Relaxed structures: I4/mmm K2MgH4(001) on P-3m1 La2O3(0001)

5 cells of K2MgH4(001) on 6 of La2O3(0001), with [010] along [11-20]; the film is strained by +2.3% and −1.6% in the plane and +0.1% along its normal. The learned potential PET-MAD placed the film on the substrate, for up to three pairs of terminations. DFT then relaxed up to 6 Å on each side of the interface, with the rest of the substrate held and the rest of the film rigid, and the same atoms of each slab alone.

The interface (60 H, 30 K, 36 La, 15 Mg and 54 O atoms), relaxed in r2SCAN+rVV10:
195
Lattice="3.9241 0 0 0 20.3902 0 0 0 50.4" pbc="T T F"
O 3.923 2.262 7.02
O 1.961 5.66 7.02
O 3.923 9.059 7.02
O 1.961 12.457 7.02
O 3.923 15.856 7.02
O 1.961 19.254 7.02
La 1.959 1.127 7.648
La 3.921 4.525 7.648
La 1.959 7.924 7.648
La 3.921 11.322 7.648
La 1.959 14.72 7.648
La 3.921 18.119 7.648
O 0.003 0.007 9.183
O 1.965 3.405 9.183
O 0.003 6.803 9.183
O 1.965 10.202 9.183
O 0.003 13.6 9.183
O 1.965 16.998 9.183
La 3.921 2.263 10.677
La 1.959 5.662 10.677
La 3.921 9.06 10.677
La 1.959 12.459 10.677
La 3.921 15.857 10.677
La 1.959 19.255 10.677
O 1.964 1.134 11.35
O 0.002 4.532 11.35
O 1.964 7.93 11.35
O 0.002 11.329 11.35
O 1.964 14.727 11.35
O 0.002 18.126 11.35
O 0 2.266 13.116
O 1.962 5.664 13.116
O 0 9.062 13.116
O 1.962 12.461 13.116
O 0 15.859 13.116
O 1.962 19.257 13.116
La 1.962 1.133 13.774
La 0 4.531 13.774
La 1.962 7.929 13.774
La 0 11.328 13.774
La 1.962 14.726 13.774
La 0 18.125 13.774
O 0 0 15.265
O 1.962 3.398 15.265
O 0 6.797 15.265
O 1.962 10.195 15.265
O 0 13.593 15.265
O 1.962 16.992 15.265
La 0 2.266 16.755
La 1.962 5.664 16.755
La 0 9.062 16.755
La 1.962 12.461 16.755
La 0 15.859 16.755
La 1.962 19.257 16.755
O 1.962 1.133 17.414
O 0 4.531 17.414
O 1.962 7.929 17.414
O 0 11.328 17.414
O 1.962 14.726 17.414
O 0 18.125 17.414
O 3.918 2.257 19.172
O 1.959 5.668 19.208
O 0.007 9.088 19.168
O 1.957 12.465 19.211
O 0.002 15.848 19.238
O 1.968 19.242 19.213
La 1.954 1.125 19.829
La 0 4.526 19.806
La 1.964 7.982 19.843
La 3.921 11.335 19.893
La 1.966 14.702 19.914
La 0.007 18.102 19.885
O 1.981 3.36 21.242
O 3.874 6.861 21.28
O 3.879 0.039 21.363
O 2.075 10.155 21.363
O 3.802 13.54 21.393
O 2.064 17.038 21.429
La 1.997 5.641 22.627
La 3.861 2.308 22.737
La 3.813 8.953 22.922
La 2.064 19.359 22.885
La 2.129 12.413 22.975
La 3.768 15.93 23.016
O 0.052 4.571 23.253
O 1.891 1.25 23.453
O 1.839 7.79 23.457
O 0.16 11.214 23.524
O 1.824 14.711 23.522
O 0.098 18.223 23.532
K 1.035 6.24 26.029
H 3.215 8.435 25.963
H 2.896 12.438 25.994
H 3.116 16.319 25.959
K 1.14 2.023 26.126
H 2.956 4.099 26.06
K 1.081 10.399 26.105
H 3.004 20.325 26.075
K 1.098 14.373 26.159
K 0.991 18.37 26.167
H 1.055 4.164 28.045
Mg 3.02 4.155 28.003
H 3.043 6.253 27.954
H 1.117 8.299 27.988
Mg 3.074 8.302 27.974
H 3.044 10.348 28.024
H 1.045 12.358 28.04
Mg 3.011 12.357 28.045
H 1.081 16.367 28.037
H 1.06 0.024 28.074
Mg 3.022 0.031 28.061
H 3.027 2.073 28.052
H 3.026 14.369 28.069
Mg 3.04 16.367 28.061
H 3.027 18.366 28.075
K 1.084 6.228 29.929
K 1.058 2.122 29.973
H 3.022 4.186 30.01
H 3.067 8.275 29.989
K 1.081 10.294 29.969
H 3.017 12.338 30.042
K 1.064 14.353 30.008
K 1.071 18.409 30.006
H 3.024 0.043 30.055
H 3.038 16.368 30.055
K 3.035 0.086 32.808
H 1.073 2.125 32.758
K 3.035 4.164 32.808
H 1.073 6.203 32.758
K 3.035 8.242 32.808
H 1.073 10.281 32.758
K 3.035 12.32 32.808
H 1.073 14.359 32.758
K 3.035 16.398 32.808
H 1.073 18.437 32.758
H 1.073 0.086 34.758
Mg 1.073 2.125 34.758
H 3.035 2.125 34.758
H 1.073 4.164 34.758
Mg 1.073 6.203 34.758
H 3.035 6.203 34.758
H 1.073 8.242 34.758
Mg 1.073 10.281 34.758
H 3.035 10.281 34.758
H 1.073 12.32 34.758
Mg 1.073 14.359 34.758
H 3.035 14.359 34.758
H 1.073 16.398 34.758
Mg 1.073 18.437 34.758
H 3.035 18.437 34.758
K 3.035 0.086 36.708
K 3.035 4.164 36.708
K 3.035 8.242 36.708
K 3.035 12.32 36.708
K 3.035 16.398 36.708
H 1.073 2.125 36.758
H 1.073 6.203 36.758
H 1.073 10.281 36.758
H 1.073 14.359 36.758
H 1.073 18.437 36.758
H 3.033 0.085 39.46
K 1.067 2.12 39.528
H 3.033 4.163 39.46
K 1.067 6.199 39.528
H 3.033 8.241 39.46
K 1.067 10.277 39.528
H 3.033 12.319 39.46
K 1.067 14.355 39.528
H 3.033 16.397 39.46
K 1.067 18.433 39.528
H 1.072 0.09 41.444
H 3.04 2.125 41.447
H 1.072 4.168 41.444
H 3.04 6.203 41.447
H 1.072 8.246 41.444
H 3.04 10.281 41.447
H 1.072 12.324 41.444
H 3.04 14.359 41.447
H 1.072 16.402 41.444
H 3.04 18.437 41.447
Mg 3.033 0.087 41.462
Mg 3.033 4.165 41.462
Mg 3.033 8.243 41.462
Mg 3.033 12.321 41.462
Mg 3.033 16.399 41.462
H 3.029 0.082 43.435
K 1.071 2.12 43.398
H 3.029 4.16 43.435
K 1.071 6.198 43.398
H 3.029 8.238 43.435
K 1.071 10.276 43.398
H 3.029 12.316 43.435
K 1.071 14.354 43.398
H 3.029 16.394 43.435
K 1.071 18.432 43.398

The strained slab of I4/mmm K2MgH4(001) alone (60 H, 30 K and 15 Mg atoms), relaxed in r2SCAN+rVV10:
105
Lattice="3.9241 0 0 0 20.3902 0 0 0 30.72" pbc="T T F"
H 3.04 0.082 6.669
K 1.078 2.121 6.723
H 3.039 4.16 6.668
K 1.077 6.199 6.718
H 3.038 8.238 6.665
K 1.077 10.277 6.717
H 3.038 12.316 6.665
K 1.078 14.356 6.718
H 3.04 16.395 6.666
K 1.078 18.434 6.719
H 1.078 0.084 8.666
Mg 3.04 0.082 8.66
H 3.04 2.122 8.662
H 1.077 4.162 8.664
Mg 3.039 4.162 8.659
H 3.039 6.201 8.66
H 1.077 8.24 8.662
Mg 3.039 8.239 8.657
H 3.039 10.278 8.659
H 1.077 12.318 8.662
Mg 3.039 12.317 8.656
H 3.04 14.356 8.659
H 1.078 16.395 8.663
Mg 3.04 16.395 8.658
H 3.041 18.434 8.662
K 1.078 2.124 10.597
K 1.077 6.201 10.598
K 1.076 10.279 10.596
K 1.079 14.356 10.596
K 1.079 18.433 10.599
H 3.041 0.083 10.654
H 3.04 4.163 10.652
H 3.039 8.24 10.651
H 3.039 12.317 10.65
H 3.041 16.395 10.652
H 1.081 2.124 13.349
H 1.081 6.202 13.349
H 1.081 10.28 13.349
H 1.081 14.358 13.349
H 1.081 18.436 13.349
K 3.043 0.085 13.399
K 3.043 4.163 13.399
K 3.043 8.241 13.399
K 3.043 12.319 13.399
K 3.043 16.397 13.399
H 1.081 0.085 15.349
Mg 1.081 2.124 15.349
H 3.043 2.124 15.349
H 1.081 4.163 15.349
Mg 1.081 6.202 15.349
H 3.043 6.202 15.349
H 1.081 8.241 15.349
Mg 1.081 10.28 15.349
H 3.043 10.28 15.349
H 1.081 12.319 15.349
Mg 1.081 14.358 15.349
H 3.043 14.358 15.349
H 1.081 16.397 15.349
Mg 1.081 18.436 15.349
H 3.043 18.436 15.349
K 3.043 0.085 17.299
H 1.081 2.124 17.349
K 3.043 4.163 17.299
H 1.081 6.202 17.349
K 3.043 8.241 17.299
H 1.081 10.28 17.349
K 3.043 12.319 17.299
H 1.081 14.358 17.349
K 3.043 16.397 17.299
H 1.081 18.436 17.349
H 3.04 0.084 20.051
K 1.074 2.12 20.119
H 3.04 4.162 20.051
K 1.074 6.198 20.119
H 3.04 8.24 20.051
K 1.074 10.276 20.119
H 3.04 12.318 20.051
K 1.074 14.354 20.119
H 3.04 16.396 20.051
K 1.074 18.432 20.119
H 1.079 0.089 22.034
H 3.047 2.124 22.038
H 1.079 4.167 22.034
H 3.047 6.202 22.038
H 1.079 8.245 22.034
H 3.047 10.28 22.038
H 1.079 12.323 22.034
H 3.047 14.358 22.038
H 1.079 16.402 22.034
H 3.047 18.437 22.038
Mg 3.04 0.086 22.053
Mg 3.04 4.164 22.053
Mg 3.04 8.242 22.053
Mg 3.04 12.32 22.053
Mg 3.04 16.398 22.053
H 3.036 0.081 24.026
K 1.078 2.119 23.989
H 3.036 4.159 24.026
K 1.078 6.197 23.989
H 3.036 8.237 24.026
K 1.078 10.275 23.989
H 3.036 12.315 24.026
K 1.078 14.353 23.989
H 3.036 16.393 24.026
K 1.078 18.431 23.989
